Relaxed structures from a DFT study of Si on Ge's site at the coherent twin boundary on (111) in Ge (Fd-3m)

They can include metastable forms, forms that only their symmetry keeps from distorting, and reference structures, such as a clean host or a free molecule. Many lattices were held, and may come from another functional. Learned potentials proposed many of the starting structures, and made any amorphous part.

A periodic cell with the fault and a point defect at one site (239 Ge and 1 Si atoms), relaxed in r2SCAN:
240
Lattice="12.0491 -6.9566 0 0 13.9131 0 0 0 32.8123" pbc="T T T"
Ge 10.044 -3.481 -0.003
Ge 4.016 0 2.45
Ge 6.026 -3.479 2.45
Ge 10.045 -3.481 2.457
Ge 0.001 -0.001 2.451
Ge 8.033 -0.001 2.45
Ge 2.008 3.477 2.451
Ge 6.02 3.476 2.456
Ge 10.04 3.478 2.45
Ge 0 6.957 2.45
Ge 4.016 6.957 2.45
Ge 8.032 6.955 2.451
Ge 2.008 10.439 2.457
Ge 8.035 -4.639 3.269
Ge 2.01 -1.154 3.276
Ge 6.025 -1.159 3.268
Ge 10.043 -1.16 3.269
Ge 0.006 2.316 3.276
Ge 4.012 2.315 3.276
Ge 8.032 2.318 3.268
Ge 2.009 5.797 3.268
Ge 6.024 5.797 3.268
Ge 10.042 5.797 3.268
Ge 0 9.277 3.269
Ge 4.017 9.276 3.268
Ge 8.039 -4.64 5.724
Ge 6.025 -1.16 5.723
Ge 10.046 -1.163 5.724
Ge 2.009 -1.121 5.737
Ge 0.033 2.299 5.736
Ge 3.982 2.299 5.736
Ge 8.027 2.316 5.724
Ge 2.008 5.798 5.723
Ge 6.019 5.793 5.724
Ge 10.04 5.796 5.723
Ge 0.001 9.282 5.724
Ge 4.015 9.282 5.724
Ge 10.052 -5.798 6.544
Ge 4.013 -2.309 6.544
Ge 8.035 -2.319 6.544
Si 2.009 1.16 6.543
Ge 6.015 1.159 6.544
Ge 10.042 1.16 6.544
Ge 0.007 4.63 6.544
Ge 4.011 4.63 6.544
Ge 8.032 4.637 6.544
Ge 2.009 8.118 6.544
Ge 6.025 8.116 6.544
Ge 0.005 11.604 6.545
Ge 10.043 -5.796 9.023
Ge 4.017 -2.317 9.023
Ge 8.034 -2.318 9.023
Ge 2.009 1.161 8.98
Ge 6.025 1.16 9.023
Ge 10.042 1.16 9.023
Ge 0.002 4.638 9.022
Ge 4.017 4.638 9.023
Ge 8.034 4.639 9.023
Ge 2.009 8.117 9.023
Ge 6.025 8.117 9.023
Ge 0.001 11.596 9.023
Ge 8.033 -4.638 9.844
Ge 2.008 -1.152 9.835
Ge 6.025 -1.159 9.845
Ge 10.042 -1.159 9.844
Ge 0.006 2.316 9.836
Ge 4.011 2.316 9.835
Ge 8.033 2.319 9.844
Ge 2.008 5.798 9.844
Ge 6.024 5.798 9.844
Ge 10.041 5.798 9.844
Ge 0 9.276 9.844
Ge 4.017 9.276 9.844
Ge 8.035 -4.637 12.3
Ge 2.01 -1.154 12.293
Ge 6.027 -1.159 12.3
Ge 10.043 -1.159 12.299
Ge 0.006 2.318 12.293
Ge 4.014 2.318 12.293
Ge 8.034 2.319 12.3
Ge 2.01 5.798 12.3
Ge 6.025 5.798 12.3
Ge 10.042 5.798 12.3
Ge 0.001 9.277 12.3
Ge 4.018 9.277 12.299
Ge 6.026 -3.478 13.118
Ge 10.045 -3.48 13.113
Ge 0.001 0.001 13.116
Ge 4.017 0.001 13.117
Ge 8.034 0 13.118
Ge 2.009 3.479 13.117
Ge 6.023 3.477 13.113
Ge 10.041 3.479 13.118
Ge 0.001 6.958 13.118
Ge 4.017 6.958 13.118
Ge 8.033 6.957 13.118
Ge 2.009 10.439 13.113
Ge 6.026 -3.478 15.576
Ge 10.044 -3.479 15.573
Ge 0.002 0.001 15.575
Ge 4.018 0.001 15.576
Ge 8.034 0 15.577
Ge 2.01 3.478 15.576
Ge 6.025 3.478 15.573
Ge 10.042 3.479 15.576
Ge 0.002 6.957 15.576
Ge 4.018 6.957 15.576
Ge 8.034 6.957 15.576
Ge 2.01 10.437 15.573
Ge 10.042 -5.797 16.394
Ge 4.017 -2.318 16.395
Ge 8.035 -2.32 16.394
Ge 2.009 1.16 16.395
Ge 6.025 1.159 16.395
Ge 10.042 1.16 16.395
Ge 0.001 4.638 16.394
Ge 4.017 4.638 16.394
Ge 8.032 4.637 16.394
Ge 2.009 8.118 16.394
Ge 6.025 8.116 16.395
Ge 0.001 11.595 16.394
Ge 10.042 -5.797 18.853
Ge 4.017 -2.318 18.853
Ge 8.035 -2.319 18.853
Ge 2.009 1.16 18.854
Ge 6.025 1.16 18.853
Ge 10.042 1.16 18.854
Ge 0.001 4.638 18.853
Ge 4.017 4.638 18.853
Ge 8.033 4.638 18.853
Ge 2.009 8.117 18.853
Ge 6.026 8.116 18.854
Ge 0.001 11.595 18.853
Ge 8.033 -4.638 19.672
Ge 2.009 -1.159 19.672
Ge 6.025 -1.16 19.671
Ge 10.042 -1.16 19.672
Ge 0 2.319 19.672
Ge 4.017 2.319 19.672
Ge 8.033 2.319 19.672
Ge 2.009 5.797 19.671
Ge 6.025 5.797 19.672
Ge 10.041 5.797 19.671
Ge 0 9.276 19.672
Ge 4.017 9.275 19.672
Ge 8.033 -4.638 22.128
Ge 2.009 -1.159 22.128
Ge 6.025 -1.159 22.127
Ge 10.041 -1.159 22.128
Ge 0.001 2.319 22.128
Ge 4.017 2.319 22.128
Ge 8.033 2.319 22.128
Ge 2.009 5.797 22.127
Ge 6.025 5.797 22.128
Ge 10.041 5.797 22.127
Ge 0 9.276 22.128
Ge 4.017 9.276 22.128
Ge 6.024 -3.479 22.95
Ge 6.024 3.478 22.95
Ge 0 6.956 22.95
Ge 10.041 -3.479 22.95
Ge -0.001 0 22.95
Ge 4.016 0 22.95
Ge 8.032 0 22.95
Ge 2.008 3.478 22.95
Ge 10.04 3.478 22.95
Ge 4.016 6.956 22.95
Ge 8.032 6.956 22.95
Ge 2.008 10.435 22.95
Ge 6.023 -3.479 25.429
Ge 10.04 -3.479 25.429
Ge 4.015 -0.001 25.43
Ge 8.031 -0.001 25.43
Ge 12.048 -0.001 25.429
Ge 2.007 3.478 25.429
Ge 6.023 3.478 25.429
Ge 10.039 3.478 25.43
Ge 4.015 6.956 25.43
Ge 8.031 6.956 25.43
Ge 12.047 6.956 25.429
Ge 2.007 10.434 25.429
Ge 8.032 -4.638 26.252
Ge 2.008 -1.16 26.252
Ge 6.024 -1.16 26.253
Ge 10.041 -1.16 26.252
Ge -0.001 2.319 26.252
Ge 4.016 2.319 26.252
Ge 8.032 2.319 26.252
Ge 2.008 5.797 26.253
Ge 6.024 5.797 26.252
Ge 10.04 5.797 26.253
Ge -0.001 9.275 26.252
Ge 4.016 9.275 26.252
Ge 12.048 -4.639 28.708
Ge 6.024 -1.161 28.709
Ge 10.04 -1.161 28.708
Ge 4.015 2.318 28.708
Ge 8.031 2.317 28.708
Ge 12.048 2.318 28.708
Ge 2.007 5.797 28.709
Ge 6.023 5.796 28.708
Ge 10.039 5.796 28.709
Ge 4.015 9.274 28.708
Ge 8.031 9.274 28.708
Ge 2.007 12.753 28.708
Ge 10.04 -5.798 29.527
Ge 8.033 -2.32 29.528
Ge 2.007 1.159 29.526
Ge 6.024 1.159 29.526
Ge 10.04 1.159 29.526
Ge -0.001 4.637 29.527
Ge 4.015 4.637 29.527
Ge 8.031 4.636 29.528
Ge 2.007 8.116 29.528
Ge 6.024 8.115 29.526
Ge -0.001 11.593 29.527
Ge 4.015 11.593 29.527
Ge 4.016 -2.32 31.986
Ge 8.035 -2.321 31.987
Ge 2.008 1.158 31.985
Ge 6.024 1.158 31.985
Ge 10.04 1.159 31.985
Ge 0 4.637 31.986
Ge 4.015 4.637 31.986
Ge 8.03 4.636 31.987
Ge 2.008 8.118 31.987
Ge 6.024 8.115 31.985
Ge 10.04 8.115 31.986
Ge -0.001 11.594 31.986
Ge 6.025 -3.479 32.804
Ge 0 0 32.804
Ge 4.017 -0.001 32.804
Ge 8.033 -0.001 32.804
Ge 2.008 3.478 32.804
Ge 6.022 3.476 32.808
Ge 10.04 3.478 32.804
Ge 0 6.957 32.804
Ge 4.016 6.957 32.804
Ge 8.032 6.956 32.804
Ge 2.008 10.437 32.809

A periodic cell with the fault and a point defect at one site (239 Ge and 1 Si atoms), relaxed in r2SCAN:
240
Lattice="12.0491 -6.9566 0 0 13.9131 0 0 0 32.8123" pbc="T T T"
Ge 4.017 0.004 -0.001
Ge 2.012 3.476 -0.001
Ge 6.021 3.476 -0.002
Ge 6.025 -3.478 2.45
Ge 0.001 0 2.45
Ge 8.032 0 2.45
Ge 0 6.957 2.45
Ge 4.017 6.956 2.45
Ge 10.041 -3.478 2.45
Ge 4.017 0.007 2.459
Ge 2.015 3.475 2.459
Ge 6.019 3.475 2.458
Ge 10.041 3.478 2.45
Ge 8.033 6.957 2.45
Ge 2.008 10.435 2.45
Ge 8.034 -4.637 3.268
Ge 2.01 -1.159 3.267
Ge 6.025 -1.159 3.267
Ge 10.041 -1.159 3.266
Ge 0.002 2.32 3.268
Ge 4.018 2.319 3.31
Ge 8.033 2.32 3.268
Ge 2.009 5.797 3.267
Ge 6.026 5.797 3.268
Ge 10.043 5.798 3.266
Ge 0.001 9.276 3.268
Ge 4.017 9.275 3.266
Ge 8.032 -4.638 5.724
Ge 2.014 -1.15 5.723
Ge 6.019 -1.151 5.723
Ge 10.04 -1.159 5.722
Ge 0.01 2.319 5.723
Si 4.016 2.319 5.724
Ge 8.023 2.319 5.723
Ge 2.013 5.788 5.723
Ge 6.019 5.788 5.723
Ge 10.042 5.798 5.722
Ge 0 9.276 5.724
Ge 4.016 9.274 5.722
Ge 10.047 -5.795 6.543
Ge 4.017 -2.319 6.542
Ge 8.029 -2.314 6.543
Ge 2.042 1.179 6.531
Ge 5.992 1.179 6.53
Ge 10.036 1.161 6.544
Ge 0 4.639 6.543
Ge 4.017 4.6 6.531
Ge 8.034 4.639 6.543
Ge 2.01 8.11 6.543
Ge 6.023 8.11 6.544
Ge 0.005 11.6 6.544
Ge 10.043 -5.796 9.022
Ge 4.017 -2.319 9.021
Ge 8.033 -2.317 9.022
Ge 2.014 1.164 9.014
Ge 6.02 1.163 9.014
Ge 10.04 1.16 9.022
Ge 0 4.639 9.021
Ge 4.017 4.632 9.014
Ge 8.034 4.639 9.021
Ge 2.009 8.116 9.022
Ge 6.025 8.115 9.022
Ge 0.002 11.596 9.022
Ge 8.032 -4.638 9.843
Ge 2.009 -1.156 9.84
Ge 6.023 -1.156 9.84
Ge 10.04 -1.159 9.844
Ge 0.003 2.319 9.84
Ge 4.016 2.319 9.85
Ge 8.03 2.319 9.84
Ge 2.01 5.795 9.84
Ge 6.022 5.795 9.841
Ge 10.041 5.798 9.844
Ge 0 9.276 9.843
Ge 4.016 9.275 9.844
Ge 8.034 -4.637 12.299
Ge 2.01 -1.157 12.297
Ge 6.025 -1.157 12.297
Ge 10.042 -1.159 12.299
Ge 0.003 2.319 12.297
Ge 4.017 2.32 12.304
Ge 8.032 2.319 12.297
Ge 2.011 5.797 12.297
Ge 6.024 5.797 12.298
Ge 10.042 5.798 12.299
Ge 0.001 9.276 12.299
Ge 4.017 9.276 12.299
Ge 6.025 -3.477 13.115
Ge 10.042 -3.479 13.116
Ge 0 0 13.117
Ge 4.017 0 13.119
Ge 8.033 0 13.117
Ge 2.008 3.479 13.119
Ge 6.025 3.479 13.119
Ge 10.04 3.478 13.116
Ge 0.001 6.956 13.116
Ge 4.017 6.957 13.117
Ge 8.032 6.956 13.116
Ge 2.008 10.437 13.116
Ge 6.025 -3.477 15.575
Ge 10.043 -3.478 15.575
Ge 0.001 0 15.576
Ge 4.017 0 15.577
Ge 8.034 0 15.576
Ge 2.009 3.479 15.577
Ge 6.026 3.479 15.577
Ge 10.041 3.478 15.575
Ge 0.001 6.957 15.575
Ge 4.017 6.957 15.576
Ge 8.033 6.957 15.575
Ge 2.009 10.436 15.575
Ge 10.041 -5.797 16.394
Ge 4.017 -2.319 16.396
Ge 8.033 -2.319 16.394
Ge 2.008 1.159 16.395
Ge 6.025 1.159 16.395
Ge 10.041 1.159 16.394
Ge 0 4.638 16.396
Ge 4.017 4.638 16.395
Ge 8.033 4.638 16.396
Ge 2.008 8.117 16.394
Ge 6.025 8.116 16.394
Ge 0 11.594 16.394
Ge 10.041 -5.797 18.853
Ge 4.017 -2.319 18.854
Ge 8.033 -2.319 18.853
Ge 2.009 1.16 18.854
Ge 6.025 1.16 18.854
Ge 10.042 1.16 18.853
Ge 0 4.638 18.854
Ge 4.017 4.638 18.854
Ge 8.033 4.638 18.854
Ge 2.009 8.116 18.853
Ge 6.025 8.116 18.853
Ge 0 11.594 18.853
Ge 8.033 -4.638 19.672
Ge 2.008 -1.16 19.672
Ge 6.025 -1.16 19.672
Ge 10.041 -1.159 19.672
Ge 0 2.319 19.672
Ge 4.016 2.319 19.672
Ge 8.033 2.319 19.672
Ge 2.008 5.797 19.672
Ge 6.024 5.797 19.672
Ge 10.041 5.797 19.672
Ge 0 9.275 19.672
Ge 4.016 9.275 19.672
Ge 8.033 -4.637 22.128
Ge 2.009 -1.159 22.128
Ge 6.025 -1.159 22.128
Ge 10.041 -1.159 22.128
Ge 0 2.319 22.128
Ge 4.017 2.319 22.128
Ge 8.033 2.319 22.128
Ge 2.009 5.798 22.128
Ge 6.025 5.798 22.128
Ge 10.041 5.798 22.128
Ge 0 9.276 22.128
Ge 4.017 9.276 22.128
Ge 6.024 -3.478 22.95
Ge 10.04 -3.478 22.951
Ge -0.001 0 22.951
Ge 4.016 0 22.951
Ge 8.033 0 22.951
Ge 2.008 3.478 22.95
Ge 6.024 3.478 22.95
Ge 10.041 3.478 22.95
Ge 0 6.956 22.95
Ge 4.016 6.957 22.951
Ge 8.032 6.956 22.95
Ge 2.008 10.435 22.95
Ge 12.048 -6.957 25.43
Ge 6.024 -3.478 25.429
Ge 10.04 -3.479 25.43
Ge 4.015 0 25.43
Ge 8.032 0 25.431
Ge 2.007 3.478 25.429
Ge 6.024 3.478 25.429
Ge 10.04 3.478 25.43
Ge -0.001 6.956 25.429
Ge 4.015 6.957 25.431
Ge 8.031 6.956 25.43
Ge 2.007 10.435 25.43
Ge 8.033 -4.637 26.252
Ge 2.008 -1.159 26.253
Ge 6.024 -1.159 26.253
Ge 10.042 -1.159 26.253
Ge 0 2.319 26.252
Ge 4.016 2.319 26.252
Ge 8.033 2.319 26.253
Ge 2.008 5.797 26.252
Ge 6.024 5.797 26.252
Ge 10.04 5.797 26.253
Ge 0 9.276 26.252
Ge 4.016 9.277 26.253
Ge 8.032 -4.638 28.708
Ge 2.007 -1.16 28.709
Ge 6.024 -1.16 28.709
Ge 10.041 -1.161 28.71
Ge -0.001 2.318 28.709
Ge 4.015 2.318 28.708
Ge 8.032 2.318 28.709
Ge 2.007 5.796 28.709
Ge 6.023 5.796 28.709
Ge 10.039 5.796 28.709
Ge -0.001 9.275 28.708
Ge 4.015 9.276 28.709
Ge 10.04 -5.798 29.526
Ge 4.016 -2.317 29.529
Ge 8.033 -2.319 29.526
Ge 2.008 1.16 29.527
Ge 6.024 1.159 29.527
Ge 10.041 1.159 29.526
Ge 0.001 4.637 29.53
Ge 4.016 4.637 29.527
Ge 8.031 4.637 29.529
Ge 2.008 8.116 29.526
Ge 6.024 8.116 29.526
Ge -0.001 11.594 29.526
Ge 10.04 -5.798 31.985
Ge 4.016 -2.316 31.989
Ge 8.033 -2.319 31.985
Ge 2.009 1.159 31.986
Ge 6.024 1.159 31.986
Ge 10.041 1.159 31.985
Ge 0.003 4.636 31.99
Ge 4.016 4.637 31.986
Ge 8.03 4.636 31.989
Ge 2.008 8.116 31.985
Ge 6.024 8.116 31.985
Ge -0.001 11.594 31.985
Ge 6.025 -3.478 32.804
Ge 10.042 -3.479 32.804
Ge 0.001 0 32.804
Ge 8.033 0 32.804
Ge 10.041 3.478 32.804
Ge 0.001 6.957 32.804
Ge 4.017 6.957 32.804
Ge 8.033 6.956 32.804
Ge 2.008 10.435 32.804

A periodic cell with the fault and a point defect at one site (239 Ge and 1 Si atoms), relaxed in r2SCAN:
240
Lattice="12.0491 -6.9566 0 0 13.9131 0 0 0 32.8123" pbc="T T T"
Ge 4.017 0.006 0.002
Ge 2.013 3.475 0.001
Ge 6.018 3.475 0.001
Ge 6.025 -3.473 2.449
Ge 10.048 -3.48 2.45
Ge 0 -0.001 2.45
Ge 8.034 0 2.45
Ge 10.036 3.476 2.45
Ge 0.005 6.952 2.449
Ge 4.018 6.957 2.45
Ge 8.03 6.953 2.45
Ge 2.009 10.44 2.45
Ge 4.017 0.038 2.464
Ge 2.042 3.46 2.464
Ge 5.992 3.46 2.463
Ge 8.035 -4.637 3.266
Ge 2.013 -1.152 3.266
Ge 6.021 -1.151 3.265
Ge 10.043 -1.16 3.266
Ge 0.011 2.319 3.266
Si 4.018 2.32 3.267
Ge 8.024 2.319 3.266
Ge 2.015 5.79 3.266
Ge 6.021 5.79 3.266
Ge 10.041 5.796 3.266
Ge 0.001 9.275 3.266
Ge 4.018 9.278 3.266
Ge 8.033 -4.638 5.722
Ge 2.009 -1.159 5.721
Ge 6.025 -1.159 5.721
Ge 10.043 -1.16 5.721
Ge 0.001 2.318 5.721
Ge 4.017 2.318 5.681
Ge 8.033 2.318 5.721
Ge 2.01 5.797 5.721
Ge 6.024 5.797 5.721
Ge 10.041 5.796 5.721
Ge 0.001 9.276 5.722
Ge 4.017 9.276 5.721
Ge 10.042 -5.797 6.543
Ge 4.018 -2.318 6.543
Ge 8.035 -2.318 6.542
Ge 2.015 1.163 6.534
Ge 6.021 1.163 6.535
Ge 10.042 1.16 6.543
Ge 0.002 4.638 6.543
Ge 4.018 4.631 6.535
Ge 8.033 4.638 6.543
Ge 2.01 8.117 6.543
Ge 6.026 8.116 6.543
Ge 0.001 11.595 6.543
Ge 10.043 -5.797 9.022
Ge 4.018 -2.318 9.021
Ge 8.035 -2.318 9.021
Ge 2.013 1.162 9.015
Ge 6.024 1.162 9.015
Ge 10.042 1.16 9.022
Ge 0.002 4.638 9.021
Ge 4.018 4.635 9.015
Ge 8.034 4.638 9.022
Ge 2.01 8.116 9.021
Ge 6.026 8.116 9.022
Ge 0.002 11.595 9.022
Ge 8.034 -4.637 9.843
Ge 2.01 -1.157 9.841
Ge 6.026 -1.158 9.841
Ge 10.042 -1.159 9.844
Ge 0.003 2.318 9.841
Ge 4.018 2.319 9.843
Ge 8.032 2.318 9.841
Ge 2.011 5.796 9.841
Ge 6.024 5.796 9.842
Ge 10.042 5.797 9.844
Ge 0.001 9.276 9.844
Ge 4.017 9.276 9.843
Ge 8.035 -4.637 12.299
Ge 2.01 -1.158 12.298
Ge 6.027 -1.158 12.298
Ge 10.043 -1.159 12.299
Ge 0.003 2.319 12.298
Ge 4.018 2.319 12.299
Ge 8.034 2.319 12.298
Ge 2.011 5.797 12.298
Ge 6.025 5.797 12.298
Ge 10.042 5.798 12.299
Ge 0.002 9.276 12.299
Ge 4.018 9.276 12.299
Ge 6.026 -3.477 13.116
Ge 10.043 -3.479 13.117
Ge 0.001 0 13.117
Ge 4.018 0 13.117
Ge 8.034 0 13.117
Ge 2.01 3.479 13.117
Ge 6.026 3.478 13.117
Ge 10.041 3.478 13.117
Ge 0.002 6.956 13.116
Ge 4.018 6.957 13.117
Ge 8.033 6.957 13.117
Ge 2.009 10.436 13.117
Ge 6.026 -3.477 15.576
Ge 10.043 -3.478 15.576
Ge 0.001 0.001 15.576
Ge 4.018 0.001 15.576
Ge 8.034 0 15.576
Ge 2.01 3.479 15.576
Ge 6.026 3.479 15.576
Ge 10.042 3.478 15.576
Ge 0.002 6.957 15.576
Ge 4.018 6.957 15.576
Ge 8.034 6.957 15.576
Ge 2.01 10.436 15.576
Ge 10.041 -5.797 16.395
Ge 4.017 -2.318 16.395
Ge 8.034 -2.319 16.395
Ge 2.009 1.16 16.395
Ge 6.025 1.159 16.395
Ge 10.042 1.159 16.395
Ge 0.001 4.638 16.395
Ge 4.017 4.638 16.395
Ge 8.033 4.638 16.395
Ge 2.009 8.117 16.395
Ge 6.025 8.116 16.395
Ge 0 11.594 16.395
Ge 10.041 -5.797 18.854
Ge 4.017 -2.319 18.854
Ge 8.033 -2.319 18.854
Ge 2.009 1.16 18.854
Ge 6.025 1.16 18.854
Ge 10.041 1.159 18.854
Ge 0 4.638 18.854
Ge 4.017 4.638 18.854
Ge 8.033 4.638 18.854
Ge 2.009 8.116 18.854
Ge 6.025 8.116 18.854
Ge 0 11.594 18.854
Ge 8.033 -4.638 19.672
Ge 2.008 -1.16 19.672
Ge 6.025 -1.16 19.672
Ge 10.041 -1.16 19.672
Ge 0 2.318 19.672
Ge 4.016 2.319 19.672
Ge 8.033 2.318 19.672
Ge 2.008 5.797 19.672
Ge 6.024 5.797 19.672
Ge 10.041 5.797 19.672
Ge 0 9.275 19.672
Ge 4.016 9.275 19.672
Ge 8.032 -4.638 22.128
Ge 2.008 -1.159 22.128
Ge 6.024 -1.159 22.129
Ge 10.04 -1.159 22.128
Ge -0.001 2.319 22.128
Ge 4.016 2.319 22.128
Ge 8.033 2.319 22.128
Ge 2.008 5.797 22.128
Ge 6.024 5.798 22.128
Ge 10.041 5.797 22.128
Ge 0 9.276 22.128
Ge 4.016 9.275 22.128
Ge 12.048 -6.957 22.951
Ge 6.023 -3.479 22.95
Ge 10.04 -3.479 22.951
Ge 4.015 0 22.951
Ge 8.032 0 22.952
Ge 2.007 3.478 22.95
Ge 6.024 3.478 22.95
Ge 10.04 3.478 22.951
Ge -0.001 6.956 22.95
Ge 4.015 6.957 22.952
Ge 8.032 6.956 22.95
Ge 2.007 10.435 22.95
Ge 10.039 -3.479 25.43
Ge 4.014 0 25.43
Ge 8.031 -0.001 25.431
Ge 12.047 -0.001 25.43
Ge 2.006 3.478 25.429
Ge 6.022 3.478 25.429
Ge 10.038 3.478 25.43
Ge 4.014 6.957 25.431
Ge 8.03 6.956 25.43
Ge 12.046 6.956 25.431
Ge 2.006 10.434 25.43
Ge 6.022 10.435 25.43
Ge 8.031 -4.638 26.252
Ge 12.048 -4.638 26.253
Ge 2.007 -1.16 26.253
Ge 6.023 -1.159 26.253
Ge 10.041 -1.16 26.254
Ge 4.015 2.319 26.252
Ge 8.031 2.319 26.253
Ge 12.048 2.319 26.252
Ge 2.007 5.797 26.252
Ge 6.023 5.797 26.253
Ge 10.039 5.797 26.253
Ge 4.015 9.277 26.253
Ge 12.048 -4.639 28.709
Ge 6.023 -1.16 28.709
Ge 10.041 -1.161 28.71
Ge 4.014 2.318 28.708
Ge 8.03 2.318 28.709
Ge 12.047 2.318 28.708
Ge 2.007 5.796 28.709
Ge 6.022 5.796 28.709
Ge 10.036 5.795 28.71
Ge 4.014 9.277 28.71
Ge 8.031 9.274 28.708
Ge 2.006 12.753 28.709
Ge 4.015 -2.316 29.531
Ge 8.032 -2.319 29.526
Ge 2.007 1.159 29.528
Ge 6.023 1.159 29.527
Ge 10.04 1.159 29.526
Ge 0.001 4.636 29.531
Ge 4.015 4.637 29.527
Ge 8.028 4.636 29.531
Ge 12.047 4.637 29.527
Ge 2.007 8.116 29.526
Ge 6.023 8.116 29.526
Ge 10.039 8.115 29.526
Ge 4.016 -2.314 31.991
Ge 8.034 -2.319 31.985
Ge 2.008 1.16 31.986
Ge 6.023 1.159 31.985
Ge 10.041 1.158 31.985
Ge 0.004 4.635 31.991
Ge 4.016 4.637 31.986
Ge 8.027 4.634 31.991
Ge 12.048 4.637 31.985
Ge 2.009 8.117 31.984
Ge 6.024 8.116 31.985
Ge 10.04 8.115 31.985
Ge 6.025 -3.477 32.804
Ge 10.042 -3.479 32.804
Ge 0 0 32.803
Ge 8.033 0 32.804
Ge 10.04 3.477 32.804
Ge 0.002 6.956 32.804
Ge 4.016 6.956 32.804
Ge 8.032 6.956 32.804
Ge 2.008 10.436 32.804
